Relaxed surfaces of SnCuFe2F12C2O4 (C2/c)

Miller indices refer to the conventional cell with roughly a = 12.3 Å, b = 8.2 Å, c = 14.7 Å, beta = 126.5°. A slab's termination, or an adsorbate's site, needn't be the most stable one. Unless it was free, the lattice is the bulk crystal's, which may come from another functional.

A (110) slab (8 C, 4 Cu, 48 F, 8 Fe, 16 O and 4 Sn atoms, net moment 4 μB), relaxed in r2SCAN+rVV10 with the first 37 atoms held:
88
Lattice="7.3846 0 0 -0.1009 12.7346 0 0 0 27.3459" pbc="T T F"
F 3.337 1.844 11.621
F 0.921 5.808 11.648
F 4.55 12.182 11.631
F 5.578 5.827 11.828
F 1.884 12.103 11.775
Fe 6.898 4.506 11.898
F 6.963 8.126 11.937
Sn 1.473 1.273 12.022
Fe 5.165 1.273 12.022
Fe 1.422 7.64 12.022
Cu 5.114 7.64 12.022
F 3.266 7.154 12.106
Fe 3.331 10.773 12.145
F 4.651 9.453 12.215
F 0.96 3.176 12.268
F 6.993 0.701 12.422
F 5.678 3.097 12.412
F 1.923 9.472 12.395
O 3.074 4.584 13.421
O 6.281 11.094 13.727
F 4.673 0.986 13.843
F 7.098 4.895 13.849
F 1.904 1.111 13.901
F 1.234 7.273 13.934
F 3.321 11.344 13.925
F 5.858 7.299 14.341
C 7.102 10.675 14.43
C 3.487 4.293 14.467
O 3.394 8.729 14.814
O 0.544 10.257 15.131
Cu 3.699 -0.001 15.162
O 6.754 2.475 15.193
Sn -0.043 6.366 15.162
O 3.904 4.004 15.51
C 0.196 2.057 15.894
C 3.811 8.44 15.857
F 1.44 5.433 15.983
O 6.303 8.166 7.336
O 1.863 12.344 7.348
F 2.978 7.321 7.688
O 0.721 3.384 7.838
F 4.104 10.112 7.759
O 6.734 0.784 7.855
C 2.827 12.603 7.935
C 6.672 7.287 7.987
F 1.388 9.659 8.237
C 1.521 4.095 8.349
C 6.568 12.434 8.338
O 3.876 0.199 8.522
O 7.037 6.375 8.621
O 2.327 4.746 8.83
Sn 3.051 8.884 8.808
O 6.515 11.394 8.801
Cu 6.84 2.376 9.034
F 4.535 8.097 9.86
F 1.088 1.441 10.111
F 6.851 3.919 10.094
F 5.611 1.55 10.172
F 1.749 7.938 10.171
F 3.11 10.396 10.261
F 3.967 1.508 16.289
F 6.039 5.364 16.35
F 5.391 11.724 16.429
F 0.085 7.753 16.543
F 2.595 11.867 16.478
O 1.027 1.672 16.603
O 4.229 8.123 16.894
F 0.292 12.055 17.808
F 1.635 9.607 17.892
Fe 3.943 1.943 18.065
F 6.352 9.595 18.077
F 2.64 3.293 18.226
Cu 2.106 5.097 18.218
Fe 5.82 5.159 18.226
Fe 2.1 11.449 18.34
Sn 5.828 11.514 18.317
F 5.27 3.325 18.419
F 0.238 4.56 18.433
F 3.979 5.562 18.354
F 5.43 0.771 18.463
F 1.668 6.869 18.467
Fe 0.385 8.296 18.541
F 3.963 10.881 18.589
F 2.82 0.639 18.721
F 6.329 6.84 18.792
F 1.665 11.305 20.039
F 6.148 11.534 20.171
F 0.438 8.578 20.268

A (10-2) slab (12 C, 6 Cu, 72 F, 12 Fe, 24 O and 6 Sn atoms, net moment 6 μB), relaxed in r2SCAN+rVV10 with the first 68 atoms held:
132
Lattice="8.1105 0 0 0 19.8577 0 0 0 28.126" pbc="T T F"
O 1.152 5.821 12.139
O 6.959 15.75 12.139
Cu 2.028 2.48 12.229
Sn 6.083 2.48 12.229
F 7.826 3.317 12.156
F 4.066 5.566 12.224
C 0.024 6.09 12.183
O 7.006 6.362 12.231
O 2.951 8.526 12.228
F 0.011 9.323 12.234
Sn 2.028 12.409 12.229
Cu 6.083 12.409 12.229
F 0.284 13.246 12.156
F 4.044 15.494 12.224
C 8.087 16.019 12.183
O 1.104 16.291 12.231
O 5.159 18.455 12.228
F 8.099 19.252 12.234
F 4.339 1.643 12.303
C 4.079 8.799 12.276
O 5.207 9.067 12.32
F 3.771 11.572 12.303
C 4.031 18.728 12.276
O 2.904 18.996 12.32
F 6.771 1.247 13.627
F 1.354 1.349 13.573
F 2.825 3.589 13.569
F 1.339 11.176 13.627
F 6.757 11.277 13.573
F 5.286 13.518 13.569
F 5.549 3.766 13.651
F 2.562 13.695 13.651
Fe 4.055 4.962 14.063
Fe 7.951 9.926 14.063
Fe 4.055 14.891 14.063
Fe 0.16 19.855 14.063
F 2.562 6.157 14.475
F 1.339 8.676 14.499
F 5.549 16.086 14.475
F 6.771 18.605 14.499
F 5.286 6.334 14.557
F 6.757 8.575 14.553
F 2.825 16.263 14.557
F 1.354 18.504 14.553
O 2.904 0.856 15.806
F 3.771 8.28 15.823
O 5.207 10.785 15.806
F 4.339 18.209 15.823
F 8.099 0.6 15.892
C 4.031 1.125 15.85
O 5.159 1.397 15.898
O 1.104 3.561 15.895
C 8.087 3.833 15.943
F 4.044 4.358 15.902
Sn 2.028 7.443 15.897
Cu 6.083 7.443 15.897
F 0.011 10.529 15.892
C 4.079 11.053 15.85
O 2.951 11.326 15.898
O 7.006 13.49 15.895
C 0.024 13.762 15.943
F 4.066 14.287 15.902
Cu 2.028 17.372 15.897
Sn 6.083 17.372 15.897
O 6.959 4.102 15.987
F 0.284 6.607 15.97
O 1.152 14.031 15.987
F 7.826 16.535 15.97
F 6.068 5.728 7.257
F 7.149 8.453 7.381
O 5.432 11.207 8.129
O 0.583 3.566 8.3
F 4.563 7.993 8.302
C 0.335 2.456 8.446
Sn 6.442 7.087 8.522
O 0.075 1.316 8.579
C 4.481 10.752 8.574
F 3.845 4.408 8.676
F 4.037 14.071 8.745
O 3.495 10.298 9.038
Cu 2.965 8.285 9.214
F 8.053 6.453 9.345
F 1.212 8.9 9.544
F 0.255 18.495 9.509
F 2.805 6.592 9.922
F 6.605 8.733 9.915
F 4.627 16.539 9.882
F 5.403 6.255 10.026
Fe 3.869 5.007 10.336
Fe 4.265 14.864 10.33
Fe 0.125 0.078 10.475
Fe 7.99 9.859 10.469
F 6.66 1.136 10.805
F 1.517 1.246 10.838
F 5.414 3.671 10.804
F 1.377 11.127 10.806
F 6.79 11.247 10.8
F 2.609 3.675 10.918
F 5.551 13.569 10.895
F 2.651 13.683 10.868
F 5.551 6.283 17.231
F 2.609 16.178 17.208
F 2.651 6.169 17.258
F 6.79 8.605 17.326
F 1.377 8.725 17.32
F 5.414 16.181 17.322
F 1.517 18.606 17.288
F 6.66 18.716 17.321
Fe 7.99 9.993 17.657
Fe 0.125 19.775 17.651
Fe 4.265 4.989 17.796
Fe 3.869 14.845 17.79
F 5.403 13.597 18.1
F 4.627 3.313 18.244
F 6.605 11.119 18.211
F 2.805 13.26 18.204
F 0.255 1.357 18.617
F 1.212 10.952 18.582
F 8.053 13.399 18.781
Cu 2.965 11.567 18.912
O 3.495 9.554 19.088
F 4.037 5.781 19.381
F 3.845 15.444 19.45
O 0.075 18.536 19.547
C 4.481 9.1 19.552
Sn 6.442 12.765 19.604
C 0.335 17.396 19.68
F 4.563 11.859 19.824
O 0.583 16.286 19.826
O 5.432 8.645 19.997
F 7.149 11.4 20.745
F 6.068 14.124 20.869

A (110) slab (8 C, 4 Cu, 48 F, 8 Fe, 16 O and 4 Sn atoms, net moment 4 μB), relaxed in r2SCAN+rVV10 with the first 26 atoms held:
88
Lattice="7.3846 0 0 -0.1009 12.7346 0 0 0 28.0115" pbc="T T F"
O 3.074 4.584 12.501
O 6.281 11.094 12.807
F 4.673 0.986 12.923
F 7.098 4.895 12.929
F 1.904 1.111 12.981
F 1.234 7.273 13.014
F 3.321 11.344 13.004
F 5.858 7.299 13.421
C 3.487 4.293 13.547
C 7.102 10.675 13.51
O 3.394 8.729 13.894
Cu 3.699 -0.001 14.242
Sn -0.043 6.366 14.242
O 0.544 10.257 14.211
O 6.754 2.475 14.273
O 3.904 4.004 14.59
C 3.811 8.44 14.937
C 0.196 2.057 14.974
F 1.44 5.433 15.063
F 3.977 1.389 15.479
F 6.064 5.459 15.47
F 5.394 11.622 15.503
F 0.2 7.838 15.555
F 2.625 11.746 15.561
O 1.017 1.638 15.677
O 4.224 8.149 15.983
F 3.084 8.508 6.754
O 5.497 10.78 7.777
O 3.237 6.046 8.113
Sn 3.301 8.251 8.595
C 6.327 10.841 8.587
C 3.393 5.065 8.755
F 5.165 7.997 8.936
F 1.387 8.049 9.084
F 1.104 1.288 9.235
F 6.702 4.358 9.175
O 3.531 4.096 9.342
F 3.203 10.078 9.312
F 5.634 1.436 9.362
O 7.159 10.879 9.396
F 3.236 7.354 10.544
F 0.886 5.908 10.741
F 4.54 12.088 10.692
F 3.319 1.813 10.768
Fe 6.837 4.461 10.936
F 1.847 12.02 10.905
Sn 1.445 1.25 11.093
Fe 5.178 1.26 11.066
F 5.496 5.882 11.052
Fe 1.236 7.708 11.093
F 6.906 8.339 11.116
Fe 3.305 10.8 11.238
F 0.915 3.187 11.263
Cu 5.104 7.645 11.354
F 5.606 3.131 11.493
F 1.923 9.42 11.511
F 4.585 9.413 11.484
F 6.993 0.71 11.62
F 5.48 3.235 16.863
F 2.608 3.371 16.973
F 0.29 12.023 16.986
F 6.317 9.58 17.089
Cu 2.17 5.161 17.244
Fe 3.98 2.128 17.282
F 3.98 5.594 17.26
Sn 5.799 11.476 17.367
Fe 2.156 11.659 17.357
F 0.364 4.734 17.454
Fe 5.826 4.998 17.525
Fe 0.244 8.128 17.496
F 1.532 9.73 17.521
F 2.743 0.656 17.699
F 6.25 6.936 17.685
F 1.723 7.012 17.705
F 5.451 0.579 17.756
F 3.947 10.901 17.88
O 0.264 2.245 18.923
F 4.113 2.453 19.028
F 6.441 11.101 19.236
F 5.711 4.809 19.284
O 4.251 8.255 19.303
F 1.707 11.713 19.315
F 0.012 8.538 19.401
Cu 0.745 10.203 19.622
C 7.172 1.674 19.813
C 3.351 8.761 19.802
O 2.449 9.276 20.356
O 6.715 1.08 20.702

A (100) slab (12 C, 6 Cu, 72 F, 12 Fe, 24 O and 6 Sn atoms, net moment 6 μB), relaxed in r2SCAN+rVV10 with the first 84 atoms held:
132
Lattice="8.1105 0 0 0 14.6705 0 0 0 31.9738" pbc="T T F"
F 3.771 1.909 11.859
F 4.339 9.245 11.859
F 6.88 0.496 12.132
O 2.951 5.505 12.104
F 1.231 7.831 12.132
O 5.159 12.84 12.104
F 6.757 3.18 12.153
F 1.354 10.515 12.153
F 1.493 0.414 12.309
F 1.339 3.234 12.255
F 6.617 7.75 12.309
F 6.771 10.569 12.255
C 4.079 5.457 12.377
C 4.031 12.792 12.377
O 5.207 5.413 12.645
O 2.904 12.749 12.645
F 0.011 5.499 12.901
F 8.099 12.834 12.901
Fe 0 0.003 13.505
Fe 7.951 3.67 13.505
Fe 0 7.338 13.505
Fe 0.16 11.005 13.505
F 0.011 1.842 14.108
F 8.099 9.177 14.108
O 5.207 1.927 14.364
O 2.904 9.262 14.364
C 4.079 1.883 14.633
C 4.031 9.218 14.633
F 1.493 6.926 14.7
F 6.617 14.261 14.7
F 1.339 4.106 14.754
F 6.771 11.442 14.754
O 2.951 1.835 14.905
F 6.757 4.161 14.856
F 6.88 6.845 14.878
O 5.159 9.17 14.905
F 1.354 11.496 14.856
F 1.231 14.18 14.878
F 3.771 5.431 15.15
F 4.339 12.766 15.15
Sn 2.028 5.505 15.987
Cu 6.083 5.505 15.987
Cu 2.028 12.84 15.987
Sn 6.083 12.84 15.987
F 0.284 5.578 16.824
F 7.826 12.913 16.824
O 7.006 1.839 17.069
F 5.286 4.165 17.096
F 5.409 6.848 17.118
O 1.104 9.174 17.069
F 2.825 11.5 17.096
F 2.702 14.184 17.118
F 2.716 6.903 17.219
F 5.394 14.238 17.219
C 0.024 1.791 17.341
F 2.562 4.083 17.274
C 8.087 9.126 17.341
F 5.549 11.419 17.274
O 1.152 1.747 17.61
O 6.959 9.082 17.61
F 4.066 1.832 17.866
F 4.044 9.168 17.866
Fe 3.896 0.004 18.469
Fe 4.055 3.671 18.469
Fe 4.215 7.339 18.469
Fe 4.055 11.007 18.469
F 4.044 5.51 19.073
F 4.066 12.846 19.073
O 6.959 5.596 19.328
O 1.152 12.931 19.328
C 8.087 5.552 19.597
C 0.024 12.887 19.597
F 5.394 0.44 19.719
F 5.549 3.259 19.664
F 2.716 7.775 19.719
F 2.562 10.595 19.664
F 2.702 0.494 19.82
F 2.825 3.178 19.842
F 5.409 7.83 19.82
F 5.286 10.513 19.842
O 1.104 5.504 19.869
O 7.006 12.839 19.869
F 7.826 1.765 20.114
F 0.284 9.1 20.114
O 1.152 6.272 9.309
O 6.959 13.608 9.309
C 1.879 7.1 9.62
C 6.231 14.435 9.62
F 2.615 3.285 9.81
F 5.496 10.621 9.81
F 2.641 0.365 9.88
O 5.453 0.604 9.908
F 5.469 7.701 9.88
O 2.657 7.939 9.908
F 0.104 1.75 10.22
F 8.006 9.086 10.22
Sn 1.929 1.844 10.857
Sn 6.182 9.179 10.857
Cu 5.646 1.748 11.584
Cu 2.464 9.083 11.584
Sn 6.096 1.83 20.967
Cu 2.167 1.858 20.995
Sn 2.014 9.165 20.967
Cu 5.944 9.193 20.995
F 4.361 1.885 21.813
F 3.75 9.22 21.813
F 1.561 3.253 22.118
F 6.755 3.326 22.128
F 6.55 10.588 22.118
F 1.355 10.662 22.128
F 6.686 0.393 22.248
F 1.573 0.476 22.152
F 1.425 7.728 22.248
F 6.537 7.812 22.152
F 8.046 5.548 22.692
F 0.064 12.883 22.692
Fe 0.218 3.731 23.318
Fe 7.893 11.067 23.318
Fe 0.209 0.041 23.355
Fe 7.902 7.376 23.355
F 8.043 1.894 23.832
F 0.068 9.229 23.832
O 2.942 1.9 24.44
O 5.168 9.235 24.44
C 4.028 2.301 24.519
C 4.082 9.637 24.519
O 5.117 2.699 24.603
O 2.994 10.034 24.603
F 0.9 4.264 24.842
F 7.21 11.6 24.842
F 7.435 6.856 24.961
F 0.675 14.192 24.961

A (001) slab (4 C, 2 Cu, 24 F, 4 Fe, 8 O and 2 Sn atoms, net moment 2 μB), relaxed in r2SCAN+rVV10 with the first 19 atoms held:
44
Lattice="7.3846 0 0 -2.9308 6.7781 0 0 0 26.6342" pbc="T T F"
F 1.289 0.772 11.199
F -0.413 5.11 11.284
F 4.306 5.273 11.303
O 4.248 0.683 11.504
C 5.07 1.492 11.629
O 5.896 2.299 11.752
Fe -1.632 6.116 12.396
O 2.192 4.733 13.041
C 1.779 3.655 13.164
O 1.362 2.579 13.288
F 7.276 0.058 13.509
F -1.832 4.454 13.49
F -0.312 6.677 13.594
F 3.826 2.679 14.79
F 4.931 0.14 14.928
F -0.798 2.311 14.968
Cu 3.082 0.401 15.347
Fe 6.775 0.401 15.347
Sn 5.309 3.79 15.347
O -0.459 2.045 6.937
C 5.954 1.729 7.487
F 3.323 4.389 7.61
O 4.973 1.423 8.029
F -0.213 6.648 8.947
F -1.577 4.252 9.014
F 4.406 6.659 8.969
F 0.799 3.104 9.342
Sn 3.886 4.835 9.377
Cu 1.884 1.511 9.514
Fe 0.187 4.892 9.545
F 1.999 5.433 9.804
F 3.413 3.015 9.99
F 1.236 0.725 15.747
F 4.038 5.276 15.739
F -0.582 4.912 15.848
F 3.523 0.792 17.126
O 2.03 3.59 17.062
F 6.29 0.786 17.154
F 5.15 3.096 17.202
C 1.224 3.219 17.811
Fe 4.866 1.43 18.287
O 0.41 2.851 18.551
F 5.177 0.117 19.381
F 3.954 2.44 19.372

A (021) slab (12 C, 6 Cu, 72 F, 12 Fe, 24 O and 6 Sn atoms, net moment 6 μB), relaxed in r2SCAN+rVV10 with the first 58 atoms held:
132
Lattice="12.3431 0 0 2.5439 12.4784 0 0 0 28.035" pbc="T T F"
F 7.604 0.306 11.443
O 3.906 0.054 11.555
O 2.092 6.204 11.815
F 5 8.959 11.845
F 11.927 1.63 12.013
F 9.323 2.47 12.024
F 9.323 10.266 11.982
F 5.791 6.333 12.058
C 2.754 10.597 12.082
F 10.113 7.729 12.423
Fe 10.894 11.263 12.505
F 1.161 3.724 12.602
C 6.692 12.048 12.581
F 12.466 12.371 12.705
F 7.509 8.398 12.931
O 4.32 4.166 13.018
F 6.814 2.245 13.225
F 11.69 9.743 13.245
O 2.506 10.347 13.189
Fe 10.529 1.627 13.313
Sn 5.63 7.866 13.313
Cu 11.801 7.866 13.313
F 1.901 1.008 13.401
O 8.753 5.385 13.437
F 11.913 5.989 13.381
O 6.939 11.565 13.608
F 3.75 7.334 13.695
F 11.136 3.361 13.921
C 4.568 3.683 14.045
F 10.099 12.007 14.023
Fe 12.708 4.469 14.121
F 13.49 8.003 14.203
C 8.505 5.135 14.544
F 11.736 0.783 14.602
F 9.132 1.623 14.613
F 1.937 5.465 14.644
F 5.469 9.398 14.567
F 6.259 6.773 14.781
O 9.168 9.528 14.81
O 4.81 3.199 15.071
Sn 1.272 0.968 15.23
Cu 7.443 0.968 15.23
F 1.111 2.948 15.183
Fe 2.544 7.207 15.23
F 3.977 11.466 15.278
O 12.621 11.215 15.39
O 8.263 4.886 15.651
F 11.172 7.641 15.68
F 5.755 0.313 15.848
F 3.151 8.949 15.817
F 3.151 1.152 15.859
F 11.962 5.016 15.893
C 8.925 9.279 15.917
F 3.941 6.411 16.258
Fe 4.723 9.945 16.34
F 7.332 2.406 16.438
C 12.863 10.731 16.416
F 6.294 11.053 16.54
F 4.249 12.431 7.272
O 9.067 0.502 7.371
F 4.196 3.591 7.824
O 7.177 11.322 7.861
F 11.648 10.072 8.155
C 9.691 0.439 8.344
C 8.181 11.545 8.419
F 7.231 5.085 8.728
Fe 2.42 0.05 8.851
F 12.032 7.173 8.856
F 3.834 1.243 8.989
O 9.162 11.775 8.981
O 10.334 0.396 9.315
Fe 4.253 3.115 9.503
O 2.51 6.102 9.533
F 5.664 7.303 9.545
F 14.032 9.186 9.511
F 8.013 2.312 9.565
Sn 12.128 8.938 9.609
F 5.177 10.841 9.599
Cu 5.609 9.08 9.811
F 10.053 8.679 9.912
F 1.294 0.98 10.007
O 12.25 4.046 10.01
C 11.238 4.612 10.162
F 4.948 4.724 10.196
Fe 6.611 5.729 10.238
O 10.231 5.146 10.336
F 7.414 9.444 10.31
F 2.686 3.182 10.549
F 5.527 2.201 10.701
C 2.294 6.159 10.67
F 8.049 6.889 10.761
F 11.713 10.592 10.844
O 3.006 10.92 11
Cu 1.16 2.36 11.293
Fe 8.82 8.537 11.323
Sn 7.429 2.291 11.364
F 7.286 4.274 11.417
F 12.464 8.052 11.376
F 13.735 7.122 16.789
Cu 5.628 6.541 17.039
O 8.653 9.007 17.014
F 0.604 1.023 17.051
F 5.471 8.429 17.123
Fe 4.426 0.272 17.157
Sn 11.838 6.567 17.195
O 13.131 10.254 17.441
F 5.68 4.68 17.459
F 9.918 5.818 17.502
F 10.61 12.432 17.485
F 4.869 2.1 17.739
Fe 6.499 3.041 17.923
F 3.939 10.717 17.89
F 7.159 6.796 18.122
O 10.432 1.736 18.415
F 8.114 11.978 18.421
F 3.039 0.33 18.519
F 12.467 5.27 18.465
F 11.392 7.89 18.473
F 7.892 4.161 18.723
Fe 8.614 5.884 18.806
Cu 3.778 12.435 18.767
C 10.976 0.829 18.857
O 2.653 3.653 19.087
F 7.026 1.773 19.178
O 14.202 12.418 19.243
F 10.163 10.232 19.257
Sn 10 12.12 19.337
C 1.927 2.81 19.368
O 1.191 1.945 19.673
F 9.181 0.118 20.081
F 9.028 6.247 20.452
F 9.005 12.33 20.947

A (20-3) slab (12 C, 6 Cu, 72 F, 12 Fe, 24 O and 6 Sn atoms, net moment 5.4 μB), relaxed in r2SCAN+rVV10 with the first 55 atoms held:
132
Lattice="8.1105 0 0 4.0552 15.3391 0 0 0 28.5525" pbc="T T F"
F 2.562 6.76 11.54
F 8.099 1.026 11.587
O 2.904 1.295 11.565
C 4.031 1.545 11.672
F 5.286 6.913 11.661
O 5.159 1.798 11.784
F 9.45 11.836 11.916
F 6.757 11.948 11.888
Fe 7.951 10.519 12.041
F 6.757 9.089 12.194
F 9.45 9.201 12.165
O 1.104 3.9 12.298
C 8.087 4.153 12.41
F 5.286 14.124 12.42
O 6.959 4.403 12.517
F 4.044 4.672 12.495
F 10.672 14.277 12.542
F 8.395 6.839 13.099
Fe 0 0 13.228
Sn 2.028 7.67 13.228
Cu 6.083 7.67 13.228
F 3.771 8.5 13.357
F 1.493 1.062 13.914
O 5.207 10.936 13.939
F 6.88 1.215 14.035
F 8.122 10.667 13.961
C 4.079 11.186 14.046
O 11.062 11.439 14.158
F 2.716 6.138 14.29
F 5.409 6.25 14.262
Fe 4.215 4.82 14.415
F 2.716 3.503 14.539
F 5.409 3.391 14.568
O 7.006 13.541 14.672
F 6.88 8.426 14.794
C 8.134 13.794 14.784
F 9.604 8.579 14.916
O 9.262 14.044 14.891
F 4.066 14.313 14.869
F 3.771 1.141 15.473
Sn 2.028 1.971 15.602
Cu 6.083 1.971 15.602
Fe 8.11 9.641 15.602
F 8.395 2.801 15.731
F 4.044 4.969 16.335
O 6.959 5.237 16.313
F 6.617 10.703 16.288
C 8.087 5.488 16.42
F 9.341 10.856 16.409
O 9.215 5.741 16.532
F 6.757 0.552 16.636
F 1.339 0.44 16.664
Fe 3.896 14.461 16.789
F 10.812 13.032 16.942
F 5.394 13.144 16.913
F 4.641 7.165 6.068
O 2.465 2.101 6.796
F 7.224 11.684 6.924
C 2.982 1.083 7.076
F 2.739 4.927 7.181
O 3.481 0.078 7.328
F 5.496 4.873 7.402
Fe 4.042 6.239 7.415
O 2.321 7.631 7.585
F 9.232 10.127 7.918
F 7.182 1.742 8.028
F 8.049 4.316 8.171
Cu 2.133 3.576 8.381
C 9.563 7.677 8.378
Fe 8.024 11.359 8.468
F 4.632 2.631 8.559
Sn 6.345 3.509 8.658
O 5.346 9.903 8.941
F 9.453 12.614 9.111
F 4.269 6.771 9.186
O 8.716 7.641 9.152
F 1.468 2.084 9.291
F 6.733 12.619 9.326
C 4.395 9.718 9.583
Fe 8.113 0.967 9.726
F 5.216 14.839 9.715
F 10.641 15.069 9.796
F 2.897 4.62 9.879
F 5.642 4.764 10.051
O 3.442 9.516 10.214
F 7.946 10.364 10.151
F 7.183 2.727 10.251
F 3.702 12.648 10.61
Cu 6.013 13.389 10.84
Sn 10.054 13.405 10.841
Fe 4.097 5.684 10.899
F 8.327 14.229 11.082
O 5.077 8.024 16.857
C 3.963 8.176 17.145
F 5.432 2.782 17.178
F 2.583 2.929 17.249
F 8.218 8.615 17.182
O 2.842 8.33 17.4
F 4.25 10.842 17.778
Sn 6.013 11.596 18.003
Cu 10.032 11.618 17.991
Fe 4.173 3.919 18.05
F 7.78 12.378 18.163
F 7.071 7.028 18.548
F 2.957 5.299 18.734
F 4.01 14.535 18.676
F 5.596 4.919 18.994
F 6.673 9.957 18.952
O 6.976 15.332 19.03
Fe 8.187 8.651 19.088
F 9.351 10.126 19.073
C 8.13 15.24 19.134
O 9.282 15.139 19.234
F 3.939 2.854 19.486
F 9.478 7.321 19.491
Cu 9.465 5.442 19.598
F 10.593 12.486 19.559
F 5.446 12.558 19.663
O 1.234 3.432 19.815
F 4.53 7.458 19.75
Sn 6.092 6.46 20.199
Fe 3.848 13.557 20.36
F 7.848 5.454 20.522
C 1.67 2.65 20.584
O 4.202 10.102 20.602
F 7.206 8.117 20.729
C 3.275 9.614 21.099
F 12.042 15.136 21.131
O 2.031 1.878 21.347
O 10.458 9.127 21.602
F 3.811 12.617 21.838
F 5.511 5.814 21.875

A (20-3) slab (12 C, 6 Cu, 72 F, 12 Fe, 24 O and 6 Sn atoms, net moment 5.4 μB), relaxed in r2SCAN+rVV10 with the first 55 atoms held:
132
Lattice="8.1105 0 0 4.0552 15.3391 0 0 0 28.5525" pbc="T T F"
F 2.562 6.76 11.54
F 8.099 1.026 11.587
O 2.904 1.295 11.565
C 4.031 1.545 11.672
F 5.286 6.913 11.661
O 5.159 1.798 11.784
F 9.45 11.836 11.916
F 6.757 11.948 11.888
Fe 7.951 10.519 12.041
F 6.757 9.089 12.194
F 9.45 9.201 12.165
O 1.104 3.9 12.298
C 8.087 4.153 12.41
F 5.286 14.124 12.42
O 6.959 4.403 12.517
F 4.044 4.672 12.495
F 10.672 14.277 12.542
F 8.395 6.839 13.099
Fe 0 0 13.228
Sn 2.028 7.67 13.228
Cu 6.083 7.67 13.228
F 3.771 8.5 13.357
F 1.493 1.062 13.914
O 5.207 10.936 13.939
F 6.88 1.215 14.035
F 8.122 10.667 13.961
C 4.079 11.186 14.046
O 11.062 11.439 14.158
F 2.716 6.138 14.29
F 5.409 6.25 14.262
Fe 4.215 4.82 14.415
F 2.716 3.503 14.539
F 5.409 3.391 14.568
O 7.006 13.541 14.672
F 6.88 8.426 14.794
C 8.134 13.794 14.784
F 9.604 8.579 14.916
O 9.262 14.044 14.891
F 4.066 14.313 14.869
F 3.771 1.141 15.473
Sn 2.028 1.971 15.602
Cu 6.083 1.971 15.602
Fe 8.11 9.641 15.602
F 8.395 2.801 15.731
F 4.044 4.969 16.335
O 6.959 5.237 16.313
F 6.617 10.703 16.288
C 8.087 5.488 16.42
F 9.341 10.856 16.409
O 9.215 5.741 16.532
F 6.757 0.552 16.636
F 1.339 0.44 16.664
Fe 3.896 14.461 16.789
F 10.812 13.032 16.942
F 5.394 13.144 16.913
F 4.195 7.089 6.349
F 7.642 12.223 6.882
O 2.557 1.666 6.976
F 2.642 4.666 6.984
C 3.152 0.76 7.433
F 5.366 4.813 7.476
Fe 3.758 6.026 7.664
F 8.917 9.926 7.826
O 7.785 15.204 7.863
F 7.164 1.744 8.034
O 9.993 7.178 7.991
Cu 2.041 3.425 8.247
F 7.999 4.313 8.19
O 6.025 9.979 8.238
Fe 7.955 11.344 8.39
F 4.604 2.569 8.687
Sn 6.297 3.49 8.685
C 9.057 7.348 8.674
F 4.327 6.869 9.242
C 5.298 9.899 9.151
F 9.416 12.523 9.155
O 8.132 7.472 9.347
F 6.561 12.484 9.311
F 1.428 2.105 9.375
F 2.99 4.822 9.539
Fe 8.075 0.952 9.728
F 5.19 14.833 9.694
F 10.599 15.07 9.791
O 4.573 9.81 10.044
F 5.639 4.754 10.099
F 7.978 10.384 10.169
F 7.152 2.711 10.267
F 3.69 12.685 10.604
Cu 5.954 13.349 10.829
Sn 10.025 13.401 10.836
Fe 4.111 5.709 10.888
F 8.293 14.214 11.062
O 5.067 7.992 16.843
C 3.954 8.152 17.133
F 5.451 2.793 17.181
F 8.22 8.621 17.185
F 2.582 2.926 17.259
O 2.835 8.313 17.393
F 4.242 10.809 17.752
Fe 4.175 3.918 18.044
Sn 5.995 11.578 18.003
Cu 10.051 11.598 17.982
F 7.762 12.336 18.199
F 7.06 7.046 18.545
F 2.96 5.297 18.746
F 3.902 14.613 18.679
O 8.549 15.259 18.767
F 5.59 4.945 18.976
F 6.65 9.935 18.959
Fe 8.184 8.657 19.09
F 9.354 10.125 19.08
F 3.988 2.869 19.499
F 9.472 7.32 19.481
F 10.656 12.482 19.51
Cu 9.48 5.448 19.629
F 5.371 12.523 19.649
C 9.285 15.132 19.645
F 4.535 7.502 19.774
O 1.336 3.454 20
Sn 6.086 6.473 20.194
Fe 3.855 13.624 20.385
F 7.838 5.451 20.509
O 10.031 15.002 20.538
F 7.216 8.11 20.741
O 4.168 10.174 20.742
C 1.866 2.744 20.779
F 4.832 14.933 21.038
C 3.236 9.632 21.169
O 2.309 2.04 21.565
O 10.415 9.093 21.605
F 5.495 5.797 21.856
F 3.486 12.831 21.9
